Relaxed structures: In0.5Al0.1875Ga0.3125As/In0.25Al0.75As on InP(001)

Each layer is strained to the substrate's lattice, and an alloy is one quasirandom cell.

A superlattice of the two layers (Al21As48Ga6In21), relaxed in r2SCAN:
96
Lattice="8.3226 0 0 0 8.3226 0 0 0 34.4775" pbc="T T T"
Ga 4.22 4.177 0.774
In 8.269 4.174 0.77
In 4.217 8.312 0.775
In 8.261 8.31 0.766
As 2.188 4.162 2.137
As 2.075 0.009 2.25
As 6.135 4.253 2.3
As 6.242 8.231 2.415
In 2.125 2.123 3.767
In 6.209 2.117 3.813
In 2.12 6.209 3.759
Al 6.209 6.207 3.78
As 8.224 6.132 5.169
As 0.017 2.188 5.296
As 4.266 6.242 5.283
As 4.154 2.078 5.407
Ga 4.188 4.194 6.684
Ga 8.294 4.198 6.671
Ga 4.194 8.288 6.697
In 8.294 8.287 6.677
As 2.078 4.273 7.982
As 6.242 4.172 8.081
As 2.186 8.217 8.087
As 6.14 0.004 8.187
In 2.111 2.117 9.478
Ga 6.206 2.122 9.484
Al 2.114 6.211 9.47
Al 6.215 6.218 9.479
As 0.005 6.244 10.745
As 8.214 2.078 10.872
As 4.164 6.137 10.853
As 4.266 2.182 10.978
Ga 4.198 4.202 12.363
In 8.293 4.203 12.376
In 4.193 8.281 12.379
In 8.285 8.279 12.383
As 2.195 4.167 13.766
As 6.131 4.287 13.866
As 2.08 8.322 13.894
As 6.237 8.203 13.995
In 6.202 2.122 15.341
In 2.132 2.125 15.39
In 2.127 6.202 15.403
Al 6.202 6.203 15.393
As 8.212 6.11 16.788
As 8.305 2.201 16.861
As 4.282 6.234 16.927
As 4.192 2.082 16.999
In 8.261 8.301 18.235
Al 4.213 4.171 18.302
Al 8.268 4.173 18.285
Al 4.218 8.306 18.294
As 2.074 4.18 19.53
As 2.164 8.303 19.596
As 6.244 4.152 19.742
As 6.155 0.005 19.809
In 2.089 2.097 21.106
In 2.09 6.225 21.143
Al 6.23 6.228 21.116
Al 6.23 2.091 21.151
As 4.247 2.086 22.607
As 8.234 2.078 22.588
As 4.276 6.233 22.585
As 8.207 6.242 22.566
Al 4.201 4.173 23.919
Al 8.274 4.173 23.916
Al 4.204 8.306 23.924
Al 8.278 8.307 23.92
As 2.084 4.258 25.181
As 2.079 8.223 25.201
As 6.242 -0.001 25.333
As 6.229 4.159 25.314
In 2.097 2.089 26.66
Al 6.228 2.09 26.665
Al 2.093 6.229 26.652
Al 6.229 6.23 26.665
As 4.171 6.244 28.047
As 8.314 6.155 27.98
As 4.273 2.075 28.134
As 8.213 2.165 28.067
Al 4.203 4.177 29.432
Al 8.273 4.179 29.441
Al 4.205 8.305 29.449
In 8.262 8.301 29.496
As 2.08 4.151 30.678
As 2.194 0.01 30.812
As 6.232 4.181 30.872
As 6.105 8.309 31.008
In 2.121 2.125 32.325
Al 6.205 2.121 32.285
In 2.12 6.199 32.286
Al 6.205 6.206 32.308
As 8.205 2.083 33.688
As 8.227 6.24 33.666
As 4.286 2.19 33.812
As 4.261 6.134 33.789
